Relaxed structures: Cmcm Gd3NbO7(010) on Fd-3m Si(100)

1 cell of Gd3NbO7(010) on 4 of Si(100), with [001] along [011]; the film is strained by +3.4% and +2.2% in the plane and −1.6% along its normal. The learned potential PET-MAD placed the film on the substrate, for up to three pairs of terminations. DFT then relaxed up to 6 Å on each side of the interface, with the rest of the substrate held and the rest of the film rigid, and the same atoms of each slab alone.

The interface (24 Gd, 8 H, 8 Nb, 56 O and 68 Si atoms), relaxed in r2SCAN+rVV10:
164
Lattice="7.6806 0 0 0 7.6806 0 0 0 60.48" pbc="T T F"
H 1.923 1.66 6.915
H 5.763 1.66 6.915
H 1.923 5.5 6.915
H 5.763 5.5 6.915
H 1.915 3.691 8.065
H 5.755 3.691 8.065
H 1.915 7.531 8.065
H 5.755 7.531 8.065
Si 1.92 2.223 8.289
Si 5.76 2.223 8.289
Si 1.92 6.063 8.289
Si 5.76 6.063 8.289
Si 3.839 1.895 9.58
Si 7.679 1.895 9.58
Si 3.839 5.736 9.58
Si 7.679 5.736 9.58
Si 0 3.818 10.936
Si 3.841 3.818 10.936
Si 0 7.658 10.936
Si 3.841 7.658 10.936
Si 1.92 0.002 12.292
Si 5.76 0.002 12.292
Si 1.92 3.842 12.292
Si 5.76 3.842 12.292
Si 1.92 1.92 13.647
Si 5.76 1.92 13.647
Si 1.92 5.76 13.647
Si 5.76 5.76 13.647
Si 0 1.92 15.005
Si 3.84 1.92 15.005
Si 0 5.76 15.005
Si 3.84 5.76 15.005
Si 0 0 16.363
Si 3.84 0 16.363
Si 0 3.84 16.363
Si 3.84 3.84 16.363
Si 1.92 0 17.72
Si 5.76 0 17.72
Si 1.92 3.84 17.72
Si 5.76 3.84 17.72
Si 1.92 1.92 19.078
Si 5.76 1.92 19.078
Si 1.92 5.76 19.078
Si 5.76 5.76 19.078
Si 0 1.92 20.436
Si 3.84 1.92 20.436
Si 0 5.76 20.436
Si 3.84 5.76 20.436
Si 0 0 21.794
Si 3.84 0 21.794
Si 0 3.84 21.794
Si 3.84 3.84 21.794
Si 1.92 0 23.151
Si 5.76 0 23.151
Si 1.92 3.84 23.151
Si 5.76 3.84 23.151
Si 1.92 1.92 24.509
Si 5.76 1.92 24.509
Si 1.92 5.76 24.509
Si 5.76 5.76 24.509
Si 3.829 1.919 25.831
Si 3.837 5.755 25.8
Si 0 1.918 25.944
Si 0.014 5.762 25.935
Si 3.851 3.861 27.14
Si 3.842 7.654 27.129
Si 0.011 7.672 27.349
Si 0.007 3.85 27.351
Si 2.009 0.117 28.643
Si 2.011 3.728 28.642
Si 5.671 3.874 28.609
Si 5.668 7.641 28.578
Si 2.843 5.763 29.41
Si 5.012 1.901 29.735
Si 5.168 5.777 30.003
Si 2.589 1.921 30.065
O 5.735 1.859 31.24
Gd 5.805 3.738 32.475
Gd 5.791 0.09 32.613
O 0.181 0.448 33.465
O 3.756 0.42 33.518
O 5.83 5.737 33.543
O 0.088 3.568 33.555
O 3.867 3.572 33.573
O 5.814 1.918 34.161
Nb 0.089 1.881 34.661
Nb 3.863 1.886 34.687
Gd 4.025 5.429 34.946
Gd 7.606 5.428 34.945
O 1.974 1.969 35.372
O 1.977 5.758 35.946
O 7.505 0.596 36.131
O 4.102 3.474 36.14
O 7.508 3.482 36.127
O 4.157 0.614 36.151
O 5.814 5.741 36.271
Gd 1.997 0.162 37.13
Gd 1.953 3.667 37.195
Gd 5.84 7.597 37.547
Gd 5.811 3.925 37.636
O 1.983 1.916 38.549
O 5.819 1.911 38.623
O 3.584 4.442 38.624
O 0.281 4.282 38.693
O 0.321 7.269 38.682
O 3.706 7.357 38.7
O 5.829 5.778 39.3
Gd 3.902 1.589 39.987
Gd 0.06 1.795 39.971
Nb 3.966 5.733 39.965
Nb 0.125 5.758 39.984
O 1.986 5.778 40.651
O 7.506 7.32 41.237
O 1.969 1.91 41.327
O 4.163 4.366 41.29
O 7.472 4.354 41.293
O 4.122 7.32 41.262
O 5.827 1.918 41.403
Gd 2.012 3.976 42.366
Gd 1.95 7.537 42.399
Gd 5.838 3.701 42.74
Gd 5.83 0.138 42.773
O 1.983 5.757 43.737
O 3.584 0.602 43.813
O 5.819 5.752 43.812
O 0.281 0.441 43.881
O 0.321 3.429 43.871
O 3.706 3.517 43.889
O 5.829 1.938 44.489
Nb 0.125 1.918 45.173
Nb 3.966 1.893 45.154
Gd 3.902 5.43 45.175
Gd 0.06 5.636 45.16
O 1.986 1.938 45.84
O 7.506 3.48 46.426
O 4.163 0.526 46.479
O 7.472 0.514 46.482
O 4.122 3.48 46.45
O 1.969 5.751 46.515
O 5.827 5.758 46.592
Gd 1.989 0.082 47.552
Gd 1.967 3.747 47.566
Gd 5.832 4.005 47.937
Gd 5.828 7.535 47.917
O 0.308 4.564 48.809
O 3.639 4.594 48.791
O 1.981 1.944 48.954
O 0.272 7.362 48.995
O 3.697 7.367 48.99
O 5.824 1.893 49.26
O 5.824 5.776 49.658
Gd 0.193 1.52 50.278
Gd 3.772 1.522 50.282
Nb 3.96 5.669 50.338
Nb 0.008 5.668 50.355
O 1.98 5.708 50.841
O 4.003 4.083 51.387
O 7.638 4.095 51.416
O 3.983 7.282 51.543
O 7.659 7.279 51.552
O 1.98 1.734 51.804
Gd 1.987 3.952 52.343
Gd 1.984 7.231 52.554
O 1.993 5.505 53.699

The strained slab of Cmcm Gd3NbO7(010) alone (24 Gd, 8 Nb and 56 O atoms), relaxed in r2SCAN+rVV10:
88
Lattice="7.6806 0 0 0 7.6806 0 0 0 35.84" pbc="T T F"
O 5.817 1.665 6.66
Gd 5.813 3.404 7.834
Gd 5.802 0.114 8.053
O 5.806 5.579 8.652
O 0.138 3.43 8.898
O 3.809 3.435 8.897
O 3.761 0.274 9.021
O 0.158 0.247 9.05
O 5.81 1.869 9.575
Nb 0.091 1.828 10.104
Nb 3.84 1.832 10.102
Gd 4.018 5.369 10.17
Gd 7.598 5.381 10.156
O 1.969 1.923 10.774
O 1.965 5.724 11.219
O 4.095 3.479 11.463
O 7.502 3.489 11.453
O 5.812 5.754 11.5
O 4.162 0.688 11.617
O 7.482 0.719 11.648
Gd 1.99 0.13 12.512
Gd 1.942 3.667 12.543
Gd 5.806 3.904 12.944
Gd 5.827 7.554 12.921
O 1.973 1.895 13.9
O 5.809 1.89 13.975
O 0.271 4.26 14.044
O 3.574 4.421 13.975
O 0.31 7.248 14.034
O 3.695 7.336 14.051
O 5.819 5.757 14.651
Gd 3.892 1.568 15.338
Gd 0.049 1.774 15.323
Nb 0.115 5.737 15.335
Nb 3.956 5.712 15.316
O 1.975 5.757 16.003
O 4.153 4.345 16.641
O 7.462 4.333 16.644
O 4.112 7.299 16.613
O 7.496 7.299 16.589
O 1.958 1.889 16.678
O 5.817 1.896 16.754
Gd 2.002 3.955 17.718
Gd 1.939 7.516 17.751
Gd 5.82 0.117 18.124
Gd 5.827 3.68 18.091
O 1.973 5.735 19.089
O 0.271 0.42 19.233
O 3.574 0.58 19.164
O 0.31 3.408 19.222
O 3.695 3.495 19.24
O 5.809 5.73 19.163
O 5.819 1.917 19.84
Nb 0.115 1.896 20.524
Nb 3.956 1.871 20.505
Gd 3.892 5.408 20.527
Gd 0.049 5.614 20.511
O 1.975 1.917 21.191
O 4.153 0.505 21.83
O 7.462 0.492 21.833
O 4.112 3.459 21.802
O 7.496 3.458 21.777
O 1.958 5.729 21.866
O 5.817 5.737 21.943
Gd 1.979 0.061 22.904
Gd 1.957 3.725 22.917
Gd 5.822 3.983 23.289
Gd 5.817 7.514 23.268
O 3.628 4.573 24.142
O 0.298 4.542 24.16
O 1.971 1.923 24.305
O 0.262 7.34 24.346
O 3.687 7.346 24.341
O 5.814 1.871 24.611
O 5.813 5.754 25.009
Gd 0.182 1.499 25.63
Gd 3.761 1.501 25.634
Nb 3.949 5.648 25.689
Nb 7.678 5.647 25.707
O 1.97 5.687 26.192
O 3.993 4.062 26.738
O 7.627 4.074 26.767
O 3.972 7.261 26.895
O 7.649 7.258 26.903
O 1.97 1.712 27.155
Gd 1.977 3.93 27.695
Gd 1.974 7.21 27.906
O 1.982 5.483 29.05
